Relaxed structures from a DFT study of one Y atom on free-standing monolayer 1H-WS2 with one W vacancy

They can include metastable forms and reference structures, such as a clean host or a free molecule. Learned potentials proposed many of the starting structures, and made any amorphous part.

A slab (S54W26Y, net moment 1 μB), relaxed in r2SCAN+rVV10:
81
Lattice="14.2655 8.2362 0 -14.2655 8.2362 0 0 0 17" pbc="T T F"
S -7.903 4.562 6.234
S 4.738 4.565 6.248
S 7.913 4.574 6.249
S -9.472 7.307 6.25
S -6.326 7.312 6.229
S -3.163 7.33 6.236
S -0.005 7.331 6.249
S 3.162 7.331 6.235
S 6.335 7.309 6.236
S -7.946 10.069 6.244
S -4.769 10.068 6.235
S -1.586 10.086 6.248
S 1.572 10.082 6.244
S 4.77 10.058 6.229
S 3.201 12.784 6.25
S -3.134 1.808 6.329
S 3.115 1.811 6.304
S -4.738 4.56 6.253
S -1.587 4.576 6.294
S 1.578 4.6 6.279
S 9.509 7.321 6.295
S 7.946 10.058 6.253
S -3.195 12.804 6.279
S -0.011 12.868 6.305
S -12.619 7.285 6.397
S 0.004 1.794 6.532
S -1.552 15.571 6.533
W -4.756 2.745 7.842
W 4.742 2.744 7.824
W -9.471 5.467 7.814
W -6.327 5.485 7.801
W -3.18 5.522 7.821
W -0.002 5.531 7.843
W 3.177 5.521 7.817
W 6.322 5.483 7.808
W 9.474 5.471 7.843
W -11.016 8.191 7.837
W -7.893 8.231 7.804
W -4.754 8.237 7.795
W 4.754 8.234 7.795
W 7.892 8.228 7.821
W -1.588 8.254 7.808
W 1.582 8.253 7.805
W -6.357 10.974 7.805
W -3.193 10.959 7.818
W -0.006 10.992 7.824
W 3.19 10.955 7.804
W 6.351 10.972 7.802
W 1.663 13.68 7.837
W -1.612 2.801 7.907
W 1.568 2.829 7.877
W 11.033 8.231 7.907
W -1.667 13.699 7.878
S -3.212 1.853 9.443
S -7.895 4.558 9.372
S -4.761 4.594 9.384
S 4.749 4.579 9.38
S 7.885 4.554 9.384
S -1.618 4.676 9.418
S 1.611 4.678 9.415
S -9.413 7.292 9.386
S -6.318 7.314 9.365
S 6.309 7.31 9.374
S 9.406 7.298 9.418
S -3.177 7.352 9.374
S -0.002 7.366 9.384
S 3.173 7.351 9.37
S -4.78 10.048 9.37
S 4.772 10.049 9.365
S -11.094 10.052 9.389
S -7.927 10.06 9.373
S -1.592 10.069 9.38
S 1.589 10.07 9.373
S 7.906 10.062 9.384
S -3.247 12.737 9.415
S 3.243 12.741 9.386
S 0.012 12.817 9.389
S -12.409 7.164 9.526
S -0.006 2.157 9.613
S 12.393 7.162 9.614
Y -14.247 8.225 10.771

A slab (S54W26Y, net moment 1 μB), relaxed in r2SCAN+rVV10:
81
Lattice="14.2655 8.2362 0 -14.2655 8.2362 0 0 0 17" pbc="T T F"
S -7.916 4.574 6.249
S -4.74 4.565 6.248
S 7.902 4.562 6.234
S -6.337 7.309 6.236
S -3.164 7.331 6.235
S 0.003 7.331 6.249
S 3.161 7.33 6.236
S 6.324 7.312 6.229
S 9.469 7.307 6.25
S -4.772 10.057 6.229
S -1.574 10.082 6.244
S 1.583 10.085 6.248
S 4.766 10.068 6.235
S 7.944 10.069 6.244
S -3.203 12.784 6.25
S -3.117 1.81 6.304
S 3.133 1.809 6.328
S -1.581 4.6 6.279
S 1.585 4.575 6.294
S 4.736 4.561 6.253
S -9.511 7.322 6.294
S -7.948 10.058 6.253
S 3.192 12.804 6.279
S 0.009 12.867 6.303
S 12.617 7.285 6.396
S -0.006 1.795 6.531
S 1.55 15.571 6.532
W -4.745 2.744 7.824
W 4.755 2.745 7.842
W -9.477 5.471 7.843
W -6.325 5.483 7.808
W -3.18 5.52 7.818
W 0 5.53 7.843
W 3.178 5.522 7.821
W 6.325 5.485 7.802
W 9.469 5.467 7.814
W -7.895 8.228 7.821
W -4.756 8.234 7.795
W 4.752 8.237 7.795
W 7.891 8.231 7.804
W 11.014 8.191 7.837
W -1.584 8.252 7.805
W 1.586 8.254 7.808
W -6.353 10.972 7.802
W -3.192 10.954 7.804
W 0.004 10.992 7.823
W 3.19 10.959 7.817
W 6.354 10.975 7.805
W -1.665 13.679 7.837
W -1.569 2.828 7.877
W 1.612 2.8 7.907
W -11.035 8.233 7.907
W 1.663 13.7 7.877
S 3.211 1.854 9.444
S -7.888 4.554 9.384
S -4.751 4.579 9.38
S 4.76 4.594 9.383
S 7.894 4.558 9.372
S -1.614 4.678 9.415
S 1.616 4.676 9.417
S -9.409 7.298 9.417
S -6.311 7.31 9.374
S 6.316 7.314 9.365
S 9.411 7.292 9.386
S -3.175 7.351 9.37
S 0 7.365 9.384
S 3.175 7.352 9.374
S -4.774 10.049 9.365
S 4.778 10.048 9.37
S -7.908 10.062 9.383
S -1.591 10.069 9.373
S 1.59 10.068 9.38
S 7.924 10.061 9.373
S 11.092 10.052 9.389
S -3.245 12.741 9.386
S 3.243 12.737 9.414
S -0.014 12.816 9.389
S 12.407 7.163 9.525
S 0.005 2.156 9.612
S -12.397 7.162 9.612
Y 14.244 8.225 10.771

A slab (S54W26Y, net moment 1 μB), relaxed in r2SCAN+rVV10:
81
Lattice="14.2655 8.2362 0 -14.2655 8.2362 0 0 0 17" pbc="T T F"
S 0 2.059 6.904
S -7.886 4.553 6.931
S -4.741 4.571 6.933
S 4.741 4.574 6.933
S 7.884 4.552 6.932
S -1.599 4.671 6.925
S 1.603 4.667 6.93
S -12.482 7.207 6.904
S 12.467 7.198 6.899
S -9.422 7.291 6.93
S -6.314 7.305 6.929
S -3.17 7.349 6.93
S 6.312 7.307 6.93
S 9.413 7.284 6.923
S 0 7.367 6.931
S 3.169 7.353 6.929
S -4.781 10.05 6.93
S -7.934 10.056 6.933
S -1.587 10.08 6.935
S 1.588 10.082 6.933
S 4.779 10.054 6.93
S 7.936 10.059 6.935
S -3.251 12.746 6.923
S 3.246 12.753 6.926
S 3.159 1.824 6.956
S 11.115 10.048 6.962
S -0.006 12.838 6.962
W -4.743 2.741 8.5
W 4.747 2.741 8.5
W -1.586 2.874 8.5
W 1.599 2.861 8.499
W -9.455 5.459 8.5
W -6.315 5.479 8.5
W -3.179 5.531 8.5
W 3.181 5.536 8.5
W 6.314 5.48 8.5
W 9.454 5.459 8.5
W 0 5.554 8.5
W -10.988 8.191 8.5
W -7.881 8.223 8.5
W -4.754 8.234 8.5
W 4.754 8.238 8.5
W 7.882 8.224 8.5
W 10.966 8.175 8.5
Y 14.251 8.228 8.499
W -1.589 8.262 8.5
W 1.588 8.264 8.5
W -6.363 10.965 8.5
W -3.203 10.951 8.5
W 0.002 10.995 8.5
W 3.2 10.954 8.5
W 6.36 10.966 8.5
W -1.703 13.646 8.5
W 1.696 13.662 8.5
S 3.158 1.824 10.043
S 11.115 10.048 10.037
S -0.006 12.838 10.038
S 0 2.059 10.095
S -7.886 4.553 10.069
S -4.74 4.571 10.067
S 4.741 4.573 10.066
S 7.884 4.552 10.069
S -1.599 4.671 10.074
S 1.602 4.667 10.07
S -12.483 7.207 10.096
S 12.468 7.199 10.101
S -9.422 7.291 10.07
S -6.314 7.305 10.071
S -3.17 7.348 10.07
S 6.312 7.307 10.07
S 9.413 7.284 10.077
S 0 7.367 10.069
S 3.169 7.352 10.071
S -4.782 10.049 10.07
S -7.935 10.055 10.066
S -1.586 10.08 10.065
S 1.588 10.082 10.067
S 4.779 10.054 10.07
S 7.936 10.059 10.066
S -3.251 12.746 10.077
S 3.246 12.753 10.075
